Relaxed surfaces of TaAgAu2Te4 (P-42m)

Miller indices refer to the conventional cell with roughly a = 6.2 Å, c = 6.3 Å. A slab's termination, or an adsorbate's site, needn't be the most stable one. Unless it was free, the lattice is the bulk crystal's, which may come from another functional.

A (102) slab (4 Ag, 8 Au, 4 Ta and 16 Te atoms), relaxed in r2SCAN+rVV10 with the first 16 atoms held:
32
Lattice="6.1849 0 0 0 13.9254 0 0 0 28.3881" pbc="T T F"
Au 0 0.19 11.711
Te 1.559 2.281 12.416
Te 4.626 9.255 12.437
Ag 0 4.406 13.131
Ta 0 11.369 13.131
Au 3.092 11.369 13.131
Te 1.559 6.531 13.846
Te 4.626 13.482 13.825
Au 0 8.622 14.551
Te 4.626 3.761 15.278
Te 1.559 10.713 15.257
Ta 0 5.875 15.972
Au 3.092 5.875 15.972
Ag 0 12.837 15.972
Te 1.559 1.036 16.686
Te 4.626 7.988 16.666
Ag 0.248 1.532 7.831
Te 1.44 3.871 8.26
Te 4.557 0.818 9.604
Ta 6.162 2.963 10.334
Au 3.067 3.05 10.284
Ag 0.065 9.993 10.487
Te 4.74 5.101 10.883
Te 1.62 12.08 10.972
Au 0.012 3.179 17.447
Te 4.507 12.105 18.025
Te 1.451 5.388 18.114
Ta 6.142 0.389 18.75
Au 3.091 0.385 18.861
Te 4.72 2.429 19.599
Au 0.13 11.835 19.909
Te 1.456 13.822 20.973
